Relaxed crystal structures

La2Fe3Co4 (R-3m), relaxed in PBE:
{"group": "R-3m", "cell": {"a": 5.161, "c": 36.658}, "sites": [["La", "6c", 0, 0, 0.0503], ["La", "6c", 0, 0, 0.1496], ["Co", "3b", 0, 0, 0.5], ["Co", "6c", 0, 0, 0.2784], ["Co", "6c", 0, 0, 0.3856], ["Co", "9e", 0.5, 0, 0], ["Fe", "18h", 0.4977, 0.5023, 0.107]]}

LaFe3Si (P4/nmm), relaxed in PBE:
{"group": "P4/nmm", "origin": 2, "cell": {"a": 4.097, "c": 10.106}, "sites": [["La", "2c", 0.25, 0.25, 0.6446], ["Fe", "4f", 0.75, 0.25, 0.1333], ["Fe", "2c", 0.25, 0.25, -0.003], ["Si", "2c", 0.25, 0.25, 0.2519]]}

LaFe3Al (P4/nmm), relaxed in PBE:
{"group": "P4/nmm", "origin": 2, "cell": {"a": 4.251, "c": 9.902}, "sites": [["La", "2c", 0.25, 0.25, 0.6385], ["Fe", "4f", 0.75, 0.25, 0.1262], ["Fe", "2c", 0.25, 0.25, -0.0043], ["Al", "2c", 0.25, 0.25, 0.2611]]}

LaFe3P (P4/nmm), relaxed in PBE:
{"group": "P4/nmm", "origin": 2, "cell": {"a": 3.954, "c": 10.757}, "sites": [["La", "2c", 0.25, 0.25, 0.6555], ["Fe", "4f", 0.75, 0.25, 0.1337], ["Fe", "2c", 0.25, 0.25, -0.0038], ["P", "2c", 0.25, 0.25, 0.2381]]}

LaGd2Fe (Pnma), relaxed in PBE:
{"group": "Pnma", "cell": {"a": 7.054, "b": 9.545, "c": 6.526}, "sites": [["La", "4c", 0.0712, 0.25, 0.8724], ["Gd", "8d", 0.1657, 0.0683, 0.3293], ["Fe", "4c", 0.8673, 0.25, 0.4644]]}

LaGd2FeC (Pnma), relaxed in PBE:
{"group": "Pnma", "cell": {"a": 6.875, "b": 9.996, "c": 6.484}, "sites": [["La", "4c", 0.0762, 0.25, 0.8683], ["Gd", "8d", 0.1893, 0.0648, 0.3123], ["Fe", "4c", 0.9066, 0.25, 0.4806], ["C", "4a", 0, 0, 0]]}

LaGdFeSi2 (C2/m), relaxed in PBE:
{"group": "C2/m", "cell": {"a": 11.318, "b": 4.179, "c": 10.326, "beta": 121.25}, "sites": [["La", "4i", -0.0082, 0, 0.3277], ["Gd", "4i", 0.1804, 0, 0.1002], ["Fe", "4i", 0.2813, 0, 0.6234], ["Si", "4i", 0.321, 0, 0.4255], ["Si", "4i", 0.5093, 0, 0.1287]]}

LaGdFeSi2 (C2/m), relaxed in PBE:
{"group": "C2/m", "cell": {"a": 10.964, "b": 4.192, "c": 10.16, "beta": 118.75}, "sites": [["Gd", "4i", 0.0068, 0, 0.3347], ["La", "4i", 0.1952, 0, 0.0976], ["Fe", "4i", 0.2711, 0, 0.6202], ["Si", "4i", 0.3364, 0, 0.4336], ["Si", "4i", 0.5137, 0, 0.1369]]}

LaGdFeGe2 (C2/m), relaxed in PBE:
{"group": "C2/m", "cell": {"a": 11.259, "b": 4.31, "c": 10.566, "beta": 119.89}, "sites": [["La", "4i", -0.006, 0, 0.3278], ["Gd", "4i", 0.1812, 0, 0.1023], ["Fe", "4i", 0.2835, 0, 0.6269], ["Ge", "4i", 0.3329, 0, 0.4248], ["Ge", "4i", 0.4951, 0, 0.1251]]}

LaGdFeC2 (Pnma), relaxed in PBE:
{"group": "Pnma", "cell": {"a": 6.339, "b": 5.294, "c": 9.884}, "sites": [["Gd", "4c", 0.818, 0.25, 0.0535], ["La", "4c", 0.4852, 0.25, 0.7915], ["Fe", "4c", 0.2653, 0.25, 0.1489], ["C", "4c", 0.0297, 0.25, 0.259], ["C", "4c", 0.1882, 0.25, 0.9729]]}
